Relaxed crystal structures

NbSe (Pmc21), relaxed in r2SCAN+rVV10:
{"group": "Pmc2_1", "cell": {"a": 3.41, "b": 6.721, "c": 10.311}, "sites": [["Nb", "2a", 0, 0.0677, 0], ["Nb", "2a", 0, 0.239, 0.318], ["Nb", "2b", 0.5, 0.0759, 0.7491], ["Se", "2a", 0, 0.3459, 0.8283], ["Se", "2b", 0.5, 0.2372, 0.5197], ["Se", "2b", 0.5, 0.2993, 0.1284]]}

NbSe (Pnma), relaxed in r2SCAN+rVV10:
{"group": "Pnma", "cell": {"a": 6.795, "b": 3.476, "c": 6.241}, "sites": [["Nb", "4c", 0.0196, 0.25, 0.1721], ["Se", "4c", 0.2065, 0.25, 0.5698]]}

NbSe (Pnma), relaxed in r2SCAN+rVV10:
{"group": "Pnma", "cell": {"a": 10.305, "b": 3.426, "c": 19.536}, "sites": [["Nb", "4c", 0.8762, 0.25, 0.2706], ["Nb", "4c", 0.1938, 0.25, 0.3304], ["Nb", "4c", 0.6305, 0.75, 0.2785], ["Nb", "4c", 0.9371, 0.25, 0.4534], ["Se", "4c", 0.7125, 0.25, 0.3712], ["Se", "4c", 0.3976, 0.75, 0.334], ["Se", "4c", 0.003, 0.75, 0.3504], ["Se", "4c", 0.1892, 0.25, 0.4738]]}

NbSe (P4/nmm), relaxed in r2SCAN+rVV10:
{"group": "P4/nmm", "origin": 2, "cell": {"a": 3.452, "c": 6.431}, "sites": [["Nb", "2c", 0.25, 0.25, 0.1308], ["Se", "2c", 0.25, 0.25, 0.7028]]}

NbSe (P21/m), no spin, relaxed in r2SCAN+rVV10:
{"group": "P2_1/m", "cell": {"a": 3.465, "b": 3.454, "c": 6.674, "beta": 87.82}, "sites": [["Nb", "2e", 0.3036, 0.25, 0.1237], ["Se", "2e", 0.2439, 0.25, 0.7075]]}

NbSe (C2/m), relaxed in r2SCAN+rVV10:
{"group": "C2/m", "cell": {"a": 13.926, "b": 3.488, "c": 9.664, "beta": 96.96}, "sites": [["Nb", "2a", 0, 0, 0], ["Nb", "2c", 0, 0, 0.5], ["Nb", "4i", 0.1581, 0.5, 0.954], ["Nb", "4i", 0.0508, 0.5, 0.2333], ["Se", "4i", 0.1823, 0, 0.1648], ["Se", "4i", 0.9087, 0, 0.2431], ["Se", "4i", 0.1401, 0.5, 0.4778]]}

NbSe (P21/m), relaxed in r2SCAN+rVV10:
{"group": "P2_1/m", "cell": {"a": 9.994, "b": 3.449, "c": 19.323, "beta": 104.56}, "sites": [["Nb", "2e", 0.8156, 0.25, 0.1284], ["Nb", "2e", 0.0442, 0.75, 0.2097], ["Nb", "2e", 0.7634, 0.75, 0.2259], ["Nb", "2e", 0.5871, 0.75, 0.0636], ["Nb", "2e", 0.9015, 0.75, 0.0272], ["Nb", "2e", 0.2261, 0.25, 0.3164], ["Nb", "2e", 0.0219, 0.25, 0.4466], ["Nb", "2e", 0.3925, 0.25, 0.5065], ["Se", "2e", 0.9561, 0.25, 0.2954], ["Se", "2e", 0.5615, 0.25, 0.1675], ["Se", "2e", 0.6826, 0.25, 0.981], ["Se", "2e", 0.0772, 0.25, 0.1053], ["Se", "2e", 0.3155, 0.75, 0.2409], ["Se", "2e", 0.213, 0.75, 0.4223], ["Se", "2e", 0.8219, 0.75, 0.4219], ["Se", "2e", 0.4997, 0.25, 0.3963]]}

NbSe (C2/m), relaxed in r2SCAN+rVV10:
{"group": "C2/m", "cell": {"a": 14.084, "b": 3.442, "c": 13.76, "beta": 111.64}, "sites": [["Nb", "2a", 0, 0, 0], ["Nb", "2c", 0, 0, 0.5], ["Nb", "4i", 0.8256, 0.5, 0.9625], ["Nb", "4i", 0.0306, 0.5, 0.1794], ["Nb", "4i", 0.1521, 0, 0.3652], ["Se", "4i", 0.8733, 0, 0.1201], ["Se", "4i", 0.1774, 0, 0.1876], ["Se", "4i", 0.0048, 0.5, 0.3569], ["Se", "4i", 0.3032, 0.5, 0.4237]]}

NbSe (P-1), no spin, relaxed in r2SCAN+rVV10:
{"group": "P-1", "cell": {"a": 7.244, "b": 6.924, "c": 13.624, "alpha": 90.15, "beta": 110.31, "gamma": 76.32}, "sites": [["Nb", "2i", 0.0004, 0.2535, 0], ["Nb", "2i", 0.0105, 0.2038, 0.5016], ["Nb", "2i", 0.6548, 0.0897, 0.9627], ["Nb", "2i", 0.6498, 0.5831, 0.9636], ["Nb", "2i", 0.0516, 0.9891, 0.1716], ["Nb", "2i", 0.0586, 0.4861, 0.183], ["Nb", "2i", 0.308, 0.1988, 0.3689], ["Nb", "2i", 0.3166, 0.6395, 0.3713], ["Se", "2i", 0.7448, 0.315, 0.1231], ["Se", "2i", 0.7437, 0.8135, 0.1201], ["Se", "2i", 0.3487, 0.1657, 0.1864], ["Se", "2i", 0.3492, 0.663, 0.1878], ["Se", "2i", 0.0291, 0.9885, 0.3526], ["Se", "2i", 0.0044, 0.4997, 0.3647], ["Se", "2i", 0.5969, 0.8536, 0.4189], ["Se", "2i", 0.6228, 0.3382, 0.4191]]}

NbSe (C2/m), relaxed in r2SCAN+rVV10:
{"group": "C2/m", "cell": {"a": 13.907, "b": 3.445, "c": 22.698, "beta": 98.25}, "sites": [["Nb", "4i", 0.2897, 0, 0.1565], ["Nb", "4i", 0.1235, 0.5, 0.1354], ["Nb", "4i", 0.4574, 0.5, 0.1757], ["Nb", "4i", 0.2828, 0.5, 0.2599], ["Nb", "4i", 0.2988, 0.5, 0.0558], ["Nb", "4i", 0.3794, 0, 0.3641], ["Nb", "4i", 0.1967, 0, 0.4556], ["Se", "4i", 0.1384, 0, 0.2274], ["Se", "4i", 0.4425, 0, 0.0853], ["Se", "4i", 0.4274, 0, 0.2589], ["Se", "4i", 0.151, 0, 0.0502], ["Se", "4i", 0.2351, 0.5, 0.3671], ["Se", "4i", 0.5214, 0.5, 0.3842], ["Se", "4i", 0.3845, 0, 0.4833]]}

NbSe (P21/m), relaxed in r2SCAN+rVV10:
{"group": "P2_1/m", "cell": {"a": 9.955, "b": 3.469, "c": 49.273, "beta": 91.37}, "sites": [["Nb", "2e", 0.1237, 0.25, 0.997], ["Nb", "2e", 0.3713, 0.75, 0.9956], ["Nb", "2e", 0.88, 0.25, 0.0487], ["Nb", "2e", 0.1416, 0.75, 0.0412], ["Nb", "2e", 0.3783, 0.25, 0.0387], ["Nb", "2e", 0.622, 0.75, 0.0486], ["Nb", "2e", 0.1737, 0.25, 0.0844], ["Nb", "2e", 0.904, 0.25, 0.1253], ["Nb", "2e", 0.0286, 0.75, 0.1648], ["Nb", "2e", 0.7615, 0.75, 0.2122], ["Nb", "2e", 0.3302, 0.25, 0.2323], ["Nb", "2e", 0.1029, 0.75, 0.2368], ["Nb", "2e", 0.6717, 0.25, 0.2545], ["Nb", "2e", 0.4096, 0.25, 0.3039], ["Nb", "2e", 0.5489, 0.75, 0.3413], ["Nb", "2e", 0.2852, 0.75, 0.3902], ["Nb", "2e", 0.8538, 0.25, 0.409], ["Nb", "2e", 0.6265, 0.75, 0.4135], ["Nb", "2e", 0.1952, 0.25, 0.4325], ["Nb", "2e", 0.931, 0.25, 0.4812], ["Se", "2e", 0.9775, 0.75, 0.0857], ["Se", "2e", 0.375, 0.75, 0.0799], ["Se", "2e", 0.6916, 0.25, 0.0866], ["Se", "2e", 0.1614, 0.25, 0.1378], ["Se", "2e", 0.7708, 0.75, 0.1528], ["Se", "2e", 0.2641, 0.75, 0.1958], ["Se", "2e", 0.963, 0.25, 0.2043], ["Se", "2e", 0.5729, 0.25, 0.2046], ["Se", "2e", 0.8596, 0.75, 0.2619], ["Se", "2e", 0.4708, 0.75, 0.2637], ["Se", "2e", 0.1701, 0.25, 0.2735], ["Se", "2e", 0.67, 0.25, 0.3116], ["Se", "2e", 0.2885, 0.75, 0.3335], ["Se", "2e", 0.7864, 0.75, 0.3722], ["Se", "2e", 0.4871, 0.25, 0.3815], ["Se", "2e", 0.0964, 0.25, 0.3829], ["Se", "2e", 0.3842, 0.75, 0.4398], ["Se", "2e", 0.9931, 0.75, 0.441], ["Se", "2e", 0.6938, 0.25, 0.4502], ["Se", "2e", 0.1912, 0.25, 0.4894]]}

NbSe (P21/m), relaxed in r2SCAN+rVV10:
{"group": "P2_1/m", "cell": {"a": 10.125, "b": 3.416, "c": 41.136, "beta": 90.36}, "sites": [["Nb", "2e", 0.1126, 0.25, 0.0027], ["Nb", "2e", 0.5471, 0.75, 0.0253], ["Nb", "2e", 0.8181, 0.75, 0.0836], ["Nb", "2e", 0.6904, 0.25, 0.1294], ["Nb", "2e", 0.9714, 0.25, 0.1856], ["Nb", "2e", 0.3961, 0.75, 0.213], ["Nb", "2e", 0.6352, 0.25, 0.2163], ["Nb", "2e", 0.0752, 0.75, 0.234], ["Nb", "2e", 0.2467, 0.75, 0.3587], ["Nb", "2e", 0.5796, 0.75, 0.3584], ["Nb", "2e", 0.9131, 0.75, 0.3584], ["Nb", "2e", 0.0806, 0.25, 0.3969], ["Nb", "2e", 0.4143, 0.25, 0.3971], ["Nb", "2e", 0.7471, 0.25, 0.3968], ["Nb", "2e", 0.2483, 0.75, 0.4354], ["Nb", "2e", 0.5816, 0.75, 0.4354], ["Nb", "2e", 0.9148, 0.75, 0.4352], ["Se", "2e", 0.3593, 0.25, 0.0337], ["Se", "2e", 0.7503, 0.25, 0.0354], ["Se", "2e", 0.049, 0.75, 0.0469], ["Se", "2e", 0.564, 0.75, 0.0938], ["Se", "2e", 0.9444, 0.25, 0.1189], ["Se", "2e", 0.4677, 0.25, 0.1686], ["Se", "2e", 0.766, 0.75, 0.1776], ["Se", "2e", 0.1604, 0.75, 0.1754], ["Se", "2e", 0.8905, 0.25, 0.247], ["Se", "2e", 0.2626, 0.25, 0.2519], ["Se", "2e", 0.5657, 0.75, 0.2599], ["Se", "2e", 0.0793, 0.25, 0.3291], ["Se", "2e", 0.4115, 0.25, 0.3296], ["Se", "2e", 0.7464, 0.25, 0.3292], ["Se", "2e", 0.0822, 0.25, 0.4645], ["Se", "2e", 0.4157, 0.25, 0.4647], ["Se", "2e", 0.7491, 0.25, 0.4645]]}

NbSe (P21/m), no spin, relaxed in r2SCAN+rVV10:
{"group": "P2_1/m", "cell": {"a": 10.059, "b": 3.425, "c": 34.241, "beta": 90.44}, "sites": [["Nb", "2e", 0.1132, 0.25, 0.0032], ["Nb", "2e", 0.5476, 0.75, 0.0304], ["Nb", "2e", 0.8191, 0.75, 0.1006], ["Nb", "2e", 0.6912, 0.25, 0.1555], ["Nb", "2e", 0.9725, 0.25, 0.2231], ["Nb", "2e", 0.3975, 0.75, 0.2561], ["Nb", "2e", 0.6375, 0.25, 0.2602], ["Nb", "2e", 0.0767, 0.75, 0.2812], ["Nb", "2e", 0.2477, 0.75, 0.4299], ["Nb", "2e", 0.5817, 0.75, 0.429], ["Nb", "2e", 0.9144, 0.75, 0.4295], ["Nb", "2e", 0.0827, 0.25, 0.4781], ["Nb", "2e", 0.4163, 0.25, 0.4782], ["Nb", "2e", 0.7491, 0.25, 0.4776], ["Se", "2e", 0.3595, 0.25, 0.0407], ["Se", "2e", 0.7507, 0.25, 0.0427], ["Se", "2e", 0.0502, 0.75, 0.0563], ["Se", "2e", 0.5634, 0.75, 0.1129], ["Se", "2e", 0.9466, 0.25, 0.1428], ["Se", "2e", 0.4685, 0.25, 0.203], ["Se", "2e", 0.7671, 0.75, 0.2134], ["Se", "2e", 0.162, 0.75, 0.2108], ["Se", "2e", 0.8919, 0.25, 0.2969], ["Se", "2e", 0.2643, 0.25, 0.3029], ["Se", "2e", 0.5684, 0.75, 0.3126], ["Se", "2e", 0.0805, 0.25, 0.3951], ["Se", "2e", 0.4125, 0.25, 0.3957], ["Se", "2e", 0.748, 0.25, 0.3949]]}
